Relaxed structures from a DFT study of these cases:
- a 2-atom Pt cluster on bare α-Al2O3(0001)
- a single Pt adatom on bare α-Al2O3(0001)
- a 3-atom Pt cluster on bare α-Al2O3(0001)
- a 4-atom Pt cluster on bare α-Al2O3(0001)
- a 5-atom Pt cluster on bare α-Al2O3(0001)
- a 6-atom Pt cluster on bare α-Al2O3(0001)

They can include metastable forms and reference structures, such as a clean host or a free molecule. Learned potentials proposed many of the starting structures, and made any amorphous part.

A slab (Al56O84Pt6, net moment 2 μB), relaxed in r2SCAN+rVV10 with the first 35 atoms held:
146
Lattice="12.5758 0 0 -6.2879 10.891 0 0 0 25.3" pbc="T T F"
Al 0.001 0 2
Al 8.085 1.556 2
Al 3.594 3.112 2
Al -0.897 4.668 2
Al 7.187 6.224 2
Al 2.696 7.78 2
Al -1.796 9.336 2
O 11.002 0.59 2.137
O 1.299 1.069 2.137
O 3.871 1.453 2.137
O 6.511 2.146 2.137
O 9.383 2.625 2.137
O -0.621 3.009 2.137
O 2.019 3.702 2.137
O 4.892 4.181 2.137
O 7.464 4.565 2.137
O -2.472 5.258 2.137
O 0.401 5.737 2.137
O 2.972 6.121 2.137
O 5.612 6.814 2.137
O -4.091 7.293 2.137
O -1.519 7.677 2.137
O 1.121 8.369 2.137
O 3.994 8.848 2.137
O 6.565 9.233 2.137
O -3.37 9.925 2.137
O -0.498 10.404 2.137
O 2.074 10.789 2.137
Al 5.39 1.038 3.002
Al 0.899 2.593 3.002
Al 8.984 4.149 3.002
Al 4.492 5.705 3.002
Al 0.001 7.261 3.002
Al -4.49 8.817 3.002
Al 3.594 10.373 3.002
Al 2.693 0.521 3.285
Al 10.783 2.07 3.286
Al 6.284 3.628 3.286
Al 1.8 5.184 3.286
Al -2.69 6.746 3.277
Al 5.39 8.304 3.285
Al 0.899 9.854 3.277
O 4.269 0.07 4.262
O 6.789 0.563 4.266
O 9.591 0.951 4.291
O -0.215 1.624 4.281
O 2.297 2.12 4.282
O 5.105 2.495 4.288
O 7.872 3.176 4.291
O 10.387 3.677 4.289
O 0.621 4.045 4.283
O 3.394 4.724 4.293
O 5.916 5.219 4.309
O 8.687 5.593 4.29
O -1.115 6.266 4.285
O 1.406 6.77 4.28
O 4.218 7.149 4.284
O 6.96 7.853 4.276
O -3.101 8.337 4.26
O -0.284 8.704 4.26
O 2.49 9.4 4.272
O 4.99 9.903 4.282
O -4.787 10.274 4.286
Al -1.806 9.338 5.125
Al -0.008 0.012 5.19
Al 8.061 1.543 5.17
Al 3.589 3.103 5.198
Al -0.868 4.651 5.189
Al 7.183 6.262 5.174
Al 2.71 7.777 5.154
Al 8.987 4.141 5.518
Al 5.37 1.054 5.61
Al 0.912 2.585 5.598
Al 4.505 5.682 5.604
Al 0.009 7.248 5.596
Al -4.513 8.851 5.612
Al 3.612 10.376 5.608
O 8.361 0.114 6.45
O 8.278 7.185 6.422
O -1.535 7.882 6.394
O 1.337 8.257 6.407
O -3.182 9.817 6.448
O -0.684 10.296 6.394
O 11.185 0.494 6.478
O 1.118 0.974 6.495
O 3.859 1.668 6.467
O 6.699 2.012 6.481
O 9.208 2.589 6.528
O -0.595 3.223 6.483
O 2.192 3.59 6.502
O 4.732 4.071 6.52
O -2.324 5.145 6.507
O 0.185 5.637 6.503
O 2.994 6.311 6.481
O 5.805 6.679 6.499
O 3.808 8.749 6.496
O 6.541 9.452 6.475
O 7.586 4.722 6.618
Al -2.711 6.793 7.287
Al 0.864 9.824 7.28
Al 2.708 0.493 7.503
Al 10.808 2.071 7.503
Al 1.797 5.186 7.504
Al 5.399 8.323 7.515
Al 6.269 3.564 7.574
Al 2.697 7.75 7.724
Al -1.782 9.361 7.688
Al 8.076 1.539 7.764
Al 3.618 3.066 7.794
Al -0.876 4.693 7.808
Al 7.185 6.27 7.801
Al 6.296 10.873 7.781
Al 8.949 4.13 8.235
O -0.251 8.843 8.422
O -2.988 8.237 8.49
O 6.94 0.409 8.615
O 9.607 1.121 8.595
O -0.392 1.519 8.647
O 7.688 3.046 8.641
O -2.034 3.59 8.587
O 3.207 4.617 8.641
O 8.781 5.834 8.609
O 1.557 6.687 8.584
O 4.209 7.364 8.635
O 6.82 7.798 8.624
O 2.294 9.329 8.59
O -4.759 10.44 8.618
O -2.151 10.85 8.583
O 2.478 1.982 8.655
O 5.117 2.599 8.671
O 0.628 4.254 8.664
O 6.082 5.121 8.657
O -1.254 6.279 8.704
O 5.135 9.802 8.674
Al 0.909 2.588 8.771
Al 4.496 5.699 8.773
Al 3.591 10.407 9.051
Al 0.098 7.343 9.241
Al -4.513 8.853 9.231
Al 5.346 0.984 9.28
Pt -2.598 6.966 10.214
Pt 1.181 10.046 10.233
Pt -1.64 8.991 11.415
Pt 0.624 7.995 11.542
Pt 5.798 0.312 11.621
Pt -4.055 8.446 11.597

A slab (Al56O84Pt6, net moment 2 μB), relaxed in r2SCAN+rVV10 with the first 35 atoms held:
146
Lattice="12.5758 0 0 -6.2879 10.891 0 0 0 25.3" pbc="T T F"
Al 0.001 0 2
Al 8.085 1.556 2
Al 3.594 3.112 2
Al -0.897 4.668 2
Al 7.187 6.224 2
Al 2.696 7.78 2
Al -1.796 9.336 2
O 11.002 0.59 2.137
O 1.299 1.069 2.137
O 3.871 1.453 2.137
O 6.511 2.146 2.137
O 9.383 2.625 2.137
O -0.621 3.009 2.137
O 2.019 3.702 2.137
O 4.892 4.181 2.137
O 7.464 4.565 2.137
O -2.472 5.258 2.137
O 0.401 5.737 2.137
O 2.972 6.121 2.137
O 5.612 6.814 2.137
O -4.091 7.293 2.137
O -1.519 7.677 2.137
O 1.121 8.369 2.137
O 3.994 8.848 2.137
O 6.565 9.233 2.137
O -3.37 9.925 2.137
O -0.498 10.404 2.137
O 2.074 10.789 2.137
Al 5.39 1.038 3.002
Al 0.899 2.593 3.002
Al 8.984 4.149 3.002
Al 4.492 5.705 3.002
Al 0.001 7.261 3.002
Al -4.49 8.817 3.002
Al 3.594 10.373 3.002
Al 2.69 0.52 3.277
Al 10.78 2.075 3.277
Al 6.292 3.636 3.286
Al 1.799 5.19 3.286
Al -2.699 6.739 3.284
Al 5.39 8.295 3.285
Al 0.904 9.851 3.286
O 4.288 0.059 4.29
O 6.789 0.562 4.29
O 9.594 0.93 4.265
O -0.208 1.625 4.259
O 2.319 2.125 4.285
O 5.097 2.489 4.288
O 7.857 3.162 4.291
O 10.378 3.679 4.272
O 0.622 4.056 4.279
O 3.374 4.738 4.282
O 5.889 5.226 4.281
O 8.692 5.593 4.282
O -1.113 6.302 4.284
O 1.4 6.8 4.293
O 4.203 7.153 4.282
O 6.972 7.832 4.286
O -3.092 8.324 4.275
O -0.29 8.737 4.309
O 2.475 9.397 4.288
O 4.992 9.886 4.261
O -4.77 10.26 4.26
Al 6.292 10.881 5.124
Al 8.108 1.542 5.17
Al 3.594 3.146 5.189
Al -0.902 4.683 5.154
Al 7.181 6.21 5.19
Al 2.706 7.78 5.197
Al -1.826 9.312 5.174
Al 5.396 1.045 5.517
Al 0.907 2.607 5.596
Al 8.972 4.163 5.607
Al 4.493 5.721 5.597
Al 0.015 7.284 5.604
Al -4.509 8.781 5.611
Al 3.59 10.347 5.609
O 11.189 0.483 6.393
O 1.13 0.953 6.394
O 9.197 2.516 6.449
O -0.631 3.253 6.406
O 6.565 9.45 6.447
O -3.174 9.8 6.422
O 8.384 0.128 6.481
O 3.894 1.638 6.507
O 6.63 2.011 6.527
O 2.214 3.564 6.503
O 4.694 4.097 6.482
O 7.456 4.772 6.477
O -2.293 5.147 6.494
O 0.226 5.661 6.479
O 2.983 6.326 6.501
O 5.785 6.704 6.494
O 8.308 7.162 6.475
O -1.498 7.912 6.498
O 1.296 8.287 6.52
O 3.814 8.731 6.467
O -0.695 10.433 6.619
Al 2.661 0.478 7.286
Al 10.824 2.06 7.279
Al 6.278 3.657 7.502
Al 1.798 5.187 7.503
Al -2.72 6.736 7.514
Al 5.407 8.322 7.503
Al 0.967 9.87 7.574
Al 12.547 -0.001 7.687
Al -0.872 4.685 7.723
Al 8.105 1.558 7.763
Al 3.561 3.117 7.809
Al 7.2 6.238 7.78
Al 2.723 7.823 7.793
Al -1.835 9.31 7.801
Al 5.424 1.017 8.232
O -0.345 1.584 8.421
O -4.74 10.408 8.49
O 4.033 0.021 8.609
O 6.994 0.467 8.64
O 9.651 1.138 8.613
O 5.097 2.666 8.585
O 7.701 3.092 8.593
O -2.038 3.546 8.586
O 0.617 4.228 8.582
O 6.068 5.123 8.646
O -1.294 6.187 8.633
O 1.585 6.692 8.64
O 6.813 7.772 8.616
O -2.976 8.23 8.623
O 5.154 9.826 8.582
O 2.377 1.997 8.705
O 3.189 4.64 8.663
O 8.708 5.768 8.673
O 4.232 7.378 8.654
O -0.288 8.931 8.657
O 2.378 9.356 8.67
Al 4.492 5.716 8.77
Al 0.004 7.268 8.773
Al 8.955 4.129 9.053
Al 0.779 2.636 9.241
Al -4.511 8.779 9.229
Al 3.663 10.362 9.278
Pt 2.455 0.489 10.213
Pt 10.47 2.228 10.23
Pt 0.226 0.306 11.418
Pt -0.05 2.765 11.541
Pt 10.31 0.203 11.617
Pt -4.383 9.377 11.595

A slab (Al56O84Pt6, net moment 2 μB), relaxed in r2SCAN+rVV10 with the first 35 atoms held:
146
Lattice="12.5758 0 0 -6.2879 10.891 0 0 0 25.3" pbc="T T F"
Al 0.001 0 2
Al 8.085 1.556 2
Al 3.594 3.112 2
Al -0.897 4.668 2
Al 7.187 6.224 2
Al 2.696 7.78 2
Al -1.796 9.336 2
O 11.002 0.59 2.137
O 1.299 1.069 2.137
O 3.871 1.453 2.137
O 6.511 2.146 2.137
O 9.383 2.625 2.137
O -0.621 3.009 2.137
O 2.019 3.702 2.137
O 4.892 4.181 2.137
O 7.464 4.565 2.137
O -2.472 5.258 2.137
O 0.401 5.737 2.137
O 2.972 6.121 2.137
O 5.612 6.814 2.137
O -4.091 7.293 2.137
O -1.519 7.677 2.137
O 1.121 8.369 2.137
O 3.994 8.848 2.137
O 6.565 9.233 2.137
O -3.37 9.925 2.137
O -0.498 10.404 2.137
O 2.074 10.789 2.137
Al 5.39 1.038 3.002
Al 0.899 2.593 3.002
Al 8.984 4.149 3.002
Al 4.492 5.705 3.002
Al 0.001 7.261 3.002
Al -4.49 8.817 3.002
Al 3.594 10.373 3.002
Al 2.693 0.524 3.284
Al 10.779 2.074 3.282
Al 6.291 3.628 3.285
Al 1.796 5.187 3.279
Al -2.693 6.736 3.274
Al 5.386 8.301 3.285
Al 0.905 9.856 3.281
O 4.257 0.053 4.305
O 6.781 0.563 4.289
O 9.593 0.925 4.279
O -0.216 1.614 4.277
O 2.302 2.109 4.276
O 5.094 2.488 4.295
O 7.861 3.175 4.287
O 10.377 3.668 4.256
O 0.616 4.038 4.256
O 3.385 4.734 4.286
O 5.886 5.223 4.284
O 8.684 5.612 4.277
O -1.112 6.296 4.256
O 1.415 6.793 4.277
O 4.206 7.157 4.288
O 6.972 7.833 4.285
O -3.093 8.358 4.283
O -0.268 8.718 4.273
O 2.485 9.402 4.281
O 5.008 9.891 4.296
O -4.78 10.261 4.29
Al -0.898 4.661 5.123
Al 0 0.017 5.2
Al 8.087 1.551 5.189
Al 3.583 3.108 5.181
Al 7.174 6.204 5.18
Al 2.701 7.798 5.183
Al -1.758 9.325 5.16
Al -4.503 8.816 5.515
Al 5.38 1.051 5.604
Al 0.887 2.582 5.608
Al 8.975 4.13 5.609
Al 4.493 5.703 5.578
Al 0.015 7.265 5.6
Al 3.595 10.379 5.598
O -0.63 3.233 6.436
O 2.216 3.595 6.431
O -2.289 5.157 6.388
O 0.237 5.615 6.38
O -1.53 7.926 6.407
O 8.366 0.097 6.491
O 11.182 0.476 6.487
O 1.107 0.964 6.463
O 3.865 1.662 6.506
O 6.675 2.048 6.498
O 9.194 2.506 6.454
O 4.698 4.117 6.532
O 7.478 4.806 6.486
O 2.974 6.33 6.495
O 5.771 6.691 6.488
O 8.317 7.232 6.496
O 1.31 8.244 6.493
O 3.805 8.753 6.488
O 6.622 9.407 6.528
O -0.717 10.312 6.477
O -3.311 9.735 6.641
Al 1.768 5.17 7.301
Al -2.628 6.718 7.315
Al 10.78 2.115 7.494
Al 6.319 3.639 7.524
Al 5.376 8.303 7.51
Al 0.894 9.851 7.499
Al 2.646 0.577 7.562
Al -0.921 4.665 7.68
Al -0.013 0.066 7.807
Al 8.096 1.595 7.776
Al 3.556 3.113 7.782
Al 7.193 6.214 7.777
Al 2.656 7.784 7.791
Al -1.767 9.335 7.783
Al -4.489 8.876 8.219
O -1.203 6.265 8.385
O 0.653 4.2 8.485
O 6.959 0.467 8.624
O 9.607 1.159 8.641
O -0.397 1.592 8.616
O 2.407 2.06 8.644
O 7.731 3.124 8.631
O -2.051 3.614 8.563
O 3.146 4.686 8.634
O 8.75 5.771 8.615
O 4.187 7.364 8.636
O 6.821 7.763 8.574
O -0.264 8.899 8.591
O 5.154 9.8 8.621
O -4.791 10.505 8.648
O -2.197 10.866 8.641
O 5.093 2.718 8.651
O 6.085 5.123 8.661
Al 4.509 5.711 8.686
O 1.485 6.672 8.7
O -2.924 8.165 8.651
O 2.289 9.308 8.653
Al 5.384 1.056 8.783
Al 3.583 10.389 8.779
Al 0.86 2.584 9.255
Al 9.019 4.103 9.276
Al -0.113 7.311 9.263
Pt 1.411 5.194 10.264
Pt -2.935 6.715 10.28
Pt -0.936 5.049 11.208
Pt 0.732 3.213 11.61
Pt 9.204 4.666 11.636
Pt -0.92 7.52 11.565

A slab (Al56O84Pt6, net moment 2 μB), relaxed in PBEsol with the first 35 atoms held:
146
Lattice="12.5758 0 0 -6.2879 10.891 0 0 0 25.3" pbc="T T F"
Al 0.001 0 2
Al 8.085 1.556 2
Al 3.594 3.112 2
Al -0.897 4.668 2
Al 7.187 6.224 2
Al 2.696 7.78 2
Al -1.796 9.336 2
O 11.002 0.59 2.137
O 1.299 1.069 2.137
O 3.871 1.453 2.137
O 6.511 2.146 2.137
O 9.383 2.625 2.137
O -0.621 3.009 2.137
O 2.019 3.702 2.137
O 4.892 4.181 2.137
O 7.464 4.565 2.137
O -2.472 5.258 2.137
O 0.401 5.737 2.137
O 2.972 6.121 2.137
O 5.612 6.814 2.137
O -4.091 7.293 2.137
O -1.519 7.677 2.137
O 1.121 8.369 2.137
O 3.994 8.848 2.137
O 6.565 9.233 2.137
O -3.37 9.925 2.137
O -0.498 10.404 2.137
O 2.074 10.789 2.137
Al 5.39 1.038 3.002
Al 0.899 2.593 3.002
Al 8.984 4.149 3.002
Al 4.492 5.705 3.002
Al 0.001 7.261 3.002
Al -4.49 8.817 3.002
Al 3.594 10.373 3.002
Al 2.693 0.524 3.297
Al 10.779 2.073 3.296
Al 6.29 3.628 3.298
Al 1.796 5.188 3.292
Al -2.694 6.736 3.288
Al 5.386 8.301 3.298
Al 0.905 9.856 3.295
O 4.256 0.055 4.317
O 6.782 0.561 4.301
O 9.595 0.925 4.289
O -0.217 1.615 4.287
O 2.302 2.106 4.287
O 5.097 2.49 4.308
O 7.859 3.176 4.298
O 10.375 3.666 4.265
O 0.618 4.036 4.265
O 3.384 4.735 4.296
O 5.885 5.22 4.294
O 8.685 5.612 4.287
O -1.113 6.299 4.265
O 1.416 6.792 4.287
O 4.207 7.158 4.297
O 6.969 7.833 4.294
O -3.093 8.355 4.291
O -0.266 8.72 4.283
O 2.485 9.405 4.291
O 5.009 9.89 4.307
O -4.778 10.261 4.299
Al -0.898 4.661 5.133
Al 0.002 0.018 5.215
Al 8.088 1.551 5.204
Al 3.583 3.108 5.195
Al 7.173 6.203 5.194
Al 2.7 7.799 5.197
Al -1.759 9.326 5.174
Al -4.502 8.816 5.526
Al 5.382 1.05 5.62
Al 0.888 2.582 5.625
Al 8.974 4.129 5.624
Al 4.492 5.704 5.591
Al 0.014 7.265 5.615
Al 3.597 10.379 5.612
O 2.219 3.594 6.449
O -2.29 5.159 6.401
O 0.235 5.613 6.393
O -1.531 7.928 6.424
O 8.368 0.094 6.516
O 11.182 0.476 6.511
O 1.109 0.962 6.482
O 3.868 1.66 6.532
O 6.673 2.05 6.523
O 9.194 2.504 6.472
O -0.634 3.23 6.452
O 7.477 4.807 6.507
O 2.977 6.331 6.515
O 5.768 6.691 6.51
O 8.315 7.234 6.515
O 1.311 8.243 6.512
O 3.807 8.756 6.511
O 6.625 9.403 6.55
O -0.713 10.312 6.502
O 4.697 4.124 6.562
O -3.309 9.732 6.662
Al 1.765 5.172 7.324
Al -2.63 6.718 7.335
Al 10.781 2.115 7.521
Al 5.375 8.303 7.539
Al 0.894 9.847 7.53
Al 2.645 0.574 7.593
Al 6.322 3.641 7.558
Al -0.926 4.664 7.701
Al -0.009 0.067 7.837
Al 8.099 1.598 7.805
Al 3.551 3.112 7.811
Al 7.191 6.215 7.804
Al 2.654 7.783 7.817
Al -1.763 9.328 7.814
Al -4.496 8.873 8.218
O -1.204 6.267 8.402
O 0.653 4.196 8.503
O -2.048 3.61 8.593
O 8.754 5.776 8.645
O 6.814 7.761 8.609
O -0.26 8.893 8.632
O 6.968 0.462 8.66
O 9.611 1.169 8.678
O -0.398 1.593 8.653
O 2.41 2.054 8.684
O 5.092 2.729 8.688
O 7.732 3.128 8.672
O 3.13 4.686 8.671
O 6.091 5.12 8.701
Al 4.507 5.71 8.662
O 1.482 6.663 8.724
O 4.187 7.372 8.67
O -2.928 8.157 8.682
O 2.281 9.302 8.691
O 5.163 9.795 8.656
O -4.787 10.503 8.684
O -2.204 10.858 8.676
Al 5.383 1.056 8.769
Al 3.583 10.389 8.761
Al 0.86 2.586 9.308
Al 9.029 4.105 9.329
Al -0.123 7.298 9.326
Pt 1.412 5.197 10.269
Pt -2.925 6.718 10.287
Pt -0.921 5.075 11.237
Pt -0.954 7.538 11.613
Pt 0.735 3.244 11.651
Pt 9.229 4.692 11.68

A slab (Al56O84Pt6, net moment 2 μB), relaxed in rev-vdW-DF2 with the first 35 atoms held:
146
Lattice="12.5758 0 0 -6.2879 10.891 0 0 0 25.3" pbc="T T F"
Al 0.001 0 2
Al 8.085 1.556 2
Al 3.594 3.112 2
Al -0.897 4.668 2
Al 7.187 6.224 2
Al 2.696 7.78 2
Al -1.796 9.336 2
O 11.002 0.59 2.137
O 1.299 1.069 2.137
O 3.871 1.453 2.137
O 6.511 2.146 2.137
O 9.383 2.625 2.137
O -0.621 3.009 2.137
O 2.019 3.702 2.137
O 4.892 4.181 2.137
O 7.464 4.565 2.137
O -2.472 5.258 2.137
O 0.401 5.737 2.137
O 2.972 6.121 2.137
O 5.612 6.814 2.137
O -4.091 7.293 2.137
O -1.519 7.677 2.137
O 1.121 8.369 2.137
O 3.994 8.848 2.137
O 6.565 9.233 2.137
O -3.37 9.925 2.137
O -0.498 10.404 2.137
O 2.074 10.789 2.137
Al 5.39 1.038 3.002
Al 0.899 2.593 3.002
Al 8.984 4.149 3.002
Al 4.492 5.705 3.002
Al 0.001 7.261 3.002
Al -4.49 8.817 3.002
Al 3.594 10.373 3.002
Al 2.693 0.523 3.305
Al 10.779 2.073 3.303
Al 6.29 3.628 3.306
Al 1.797 5.188 3.3
Al -2.694 6.737 3.295
Al 5.386 8.301 3.307
Al 0.905 9.856 3.302
O 4.254 0.054 4.326
O 6.782 0.56 4.309
O 9.594 0.927 4.298
O -0.218 1.616 4.296
O 2.303 2.107 4.295
O 5.097 2.49 4.313
O 7.859 3.176 4.307
O 10.377 3.666 4.277
O 0.618 4.04 4.276
O 3.382 4.735 4.306
O 5.888 5.22 4.304
O 8.686 5.613 4.297
O -1.114 6.297 4.276
O 1.415 6.791 4.297
O 4.209 7.158 4.307
O 6.969 7.835 4.305
O -3.092 8.354 4.303
O -0.266 8.719 4.293
O 2.483 9.402 4.302
O 5.008 9.889 4.316
O -4.778 10.264 4.311
Al -0.898 4.662 5.148
Al 0 0.018 5.225
Al 8.086 1.55 5.213
Al 3.584 3.107 5.205
Al 7.174 6.205 5.204
Al 2.701 7.797 5.208
Al -1.759 9.326 5.185
Al 5.381 1.05 5.638
Al 0.889 2.583 5.639
Al 8.975 4.129 5.639
Al 4.494 5.702 5.615
Al 0.015 7.266 5.63
Al -4.503 8.818 5.55
Al 3.595 10.379 5.633
O -2.29 5.157 6.426
O 0.236 5.616 6.42
O -1.531 7.924 6.445
O 8.362 0.096 6.531
O 11.181 0.48 6.526
O 1.11 0.964 6.501
O 3.864 1.659 6.544
O 6.676 2.05 6.536
O 9.198 2.505 6.493
O -0.629 3.231 6.476
O 2.216 3.597 6.468
O 7.477 4.803 6.527
O 2.972 6.331 6.531
O 5.774 6.696 6.524
O 8.319 7.23 6.535
O 1.308 8.247 6.533
O 3.808 8.75 6.526
O -0.712 10.31 6.515
O 4.703 4.11 6.569
O 6.617 9.408 6.568
O -3.307 9.741 6.682
Al 1.769 5.172 7.349
Al -2.629 6.717 7.359
Al 10.78 2.115 7.54
Al 5.373 8.302 7.55
Al 0.894 9.851 7.545
Al 2.649 0.578 7.605
Al 6.317 3.637 7.569
Al -0.923 4.665 7.731
Al 8.095 1.594 7.824
Al 3.559 3.113 7.828
Al 7.191 6.214 7.821
Al 2.656 7.782 7.838
Al -1.762 9.336 7.829
Al -0.015 0.068 7.853
Al -4.495 8.877 8.298
O -1.208 6.264 8.448
O 0.656 4.198 8.546
O -2.051 3.611 8.623
O 6.812 7.759 8.639
O 6.963 0.465 8.69
O 9.606 1.163 8.707
O -0.4 1.592 8.679
O 2.413 2.058 8.703
O 5.093 2.723 8.718
O 7.727 3.123 8.692
O 3.145 4.686 8.697
O 6.089 5.121 8.728
O 8.751 5.774 8.679
O 4.186 7.371 8.703
O -2.923 8.165 8.714
O -0.262 8.899 8.654
O 2.285 9.304 8.718
O 5.158 9.797 8.684
O -4.792 10.514 8.714
O -2.2 10.862 8.708
Al 4.511 5.715 8.809
O 1.484 6.667 8.759
Al 5.383 1.056 8.881
Al 3.584 10.388 8.872
Al 0.864 2.577 9.335
Al -0.118 7.309 9.346
Al 9.02 4.098 9.354
Pt 1.422 5.197 10.341
Pt -2.943 6.727 10.352
Pt -0.928 5.052 11.317
Pt 0.755 3.203 11.703
Pt 9.195 4.666 11.728
Pt -0.922 7.542 11.657

A slab (Al56O84Pt6, net moment 2 μB), relaxed in PBEsol with the first 35 atoms held:
146
Lattice="12.5758 0 0 -6.2879 10.891 0 0 0 25.3" pbc="T T F"
Al 0.001 0 2
Al 8.085 1.556 2
Al 3.594 3.112 2
Al -0.897 4.668 2
Al 7.187 6.224 2
Al 2.696 7.78 2
Al -1.796 9.336 2
O 11.002 0.59 2.137
O 1.299 1.069 2.137
O 3.871 1.453 2.137
O 6.511 2.146 2.137
O 9.383 2.625 2.137
O -0.621 3.009 2.137
O 2.019 3.702 2.137
O 4.892 4.181 2.137
O 7.464 4.565 2.137
O -2.472 5.258 2.137
O 0.401 5.737 2.137
O 2.972 6.121 2.137
O 5.612 6.814 2.137
O -4.091 7.293 2.137
O -1.519 7.677 2.137
O 1.121 8.369 2.137
O 3.994 8.848 2.137
O 6.565 9.233 2.137
O -3.37 9.925 2.137
O -0.498 10.404 2.137
O 2.074 10.789 2.137
Al 5.39 1.038 3.002
Al 0.899 2.593 3.002
Al 8.984 4.149 3.002
Al 4.492 5.705 3.002
Al 0.001 7.261 3.002
Al -4.49 8.817 3.002
Al 3.594 10.373 3.002
Al 2.693 0.521 3.297
Al 10.783 2.069 3.297
Al 6.283 3.628 3.297
Al 1.8 5.184 3.298
Al -2.69 6.746 3.289
Al 5.39 8.305 3.297
Al 0.9 9.854 3.289
O 4.268 0.073 4.27
O 6.787 0.562 4.274
O 9.593 0.951 4.3
O -0.215 1.625 4.291
O 2.296 2.118 4.292
O 5.106 2.497 4.299
O 7.87 3.179 4.299
O 10.388 3.675 4.297
O 0.624 4.044 4.292
O 3.392 4.724 4.305
O 5.915 5.216 4.322
O 8.69 5.594 4.298
O -1.116 6.267 4.294
O 1.406 6.767 4.29
O 4.221 7.147 4.296
O 6.958 7.854 4.287
O -3.104 8.335 4.27
O -0.281 8.704 4.268
O 2.489 9.403 4.281
O 4.988 9.901 4.291
O -4.785 10.275 4.297
Al -1.806 9.338 5.134
Al 12.566 0.011 5.204
Al 8.062 1.545 5.182
Al 3.587 3.102 5.213
Al -0.866 4.651 5.201
Al 7.183 6.26 5.188
Al 2.711 7.778 5.166
Al 8.988 4.141 5.529
Al 5.371 1.056 5.624
Al 0.912 2.584 5.608
Al 4.504 5.682 5.617
Al 0.009 7.248 5.61
Al -4.514 8.85 5.627
Al 3.612 10.375 5.623
O 8.276 7.183 6.441
O -1.536 7.885 6.407
O 1.339 8.257 6.422
O -0.683 10.296 6.408
O 8.36 0.116 6.466
O 11.185 0.494 6.495
O 1.12 0.976 6.52
O 3.859 1.669 6.485
O 6.7 2.014 6.501
O 9.21 2.588 6.543
O -0.592 3.22 6.504
O 2.187 3.588 6.526
O 4.735 4.073 6.548
O -2.324 5.143 6.525
O 0.183 5.637 6.522
O 2.992 6.306 6.505
O 5.8 6.679 6.525
O 3.806 8.748 6.514
O 6.537 9.452 6.494
O -3.181 9.82 6.465
O 7.591 4.724 6.642
Al -2.708 6.794 7.307
Al 0.866 9.826 7.297
Al 2.708 0.491 7.531
Al 10.809 2.07 7.525
Al 1.793 5.187 7.536
Al 5.394 8.326 7.544
Al 6.272 3.562 7.606
Al 2.69 7.748 7.749
Al -1.779 9.365 7.707
Al 8.079 1.541 7.786
Al 3.621 3.062 7.824
Al -0.878 4.694 7.834
Al 7.188 6.275 7.831
Al 6.293 10.869 7.808
Al 8.952 4.131 8.242
O -0.247 8.845 8.445
O -2.992 8.238 8.506
O 6.945 0.405 8.645
O 9.608 1.131 8.627
O -2.032 3.585 8.616
O 8.792 5.841 8.647
O 1.55 6.689 8.622
O 2.287 9.333 8.614
O -2.154 10.848 8.614
O -0.402 1.514 8.68
O 2.486 1.972 8.691
Al 0.909 2.587 8.734
O 5.122 2.596 8.711
O 7.689 3.046 8.676
O 0.626 4.263 8.699
O 3.198 4.612 8.675
O 6.093 5.115 8.692
Al 4.498 5.698 8.738
O -1.259 6.285 8.733
O 4.206 7.374 8.667
O 6.815 7.801 8.662
O 5.135 9.798 8.713
O -4.759 10.442 8.651
Al 3.589 10.414 9.091
Al 5.346 0.976 9.329
Al 0.094 7.357 9.303
Al -4.512 8.854 9.28
Pt -2.591 6.973 10.219
Pt 1.184 10.041 10.243
Pt -1.605 8.957 11.446
Pt 0.674 8.02 11.593
Pt -4.016 8.447 11.639
Pt 5.82 0.28 11.662
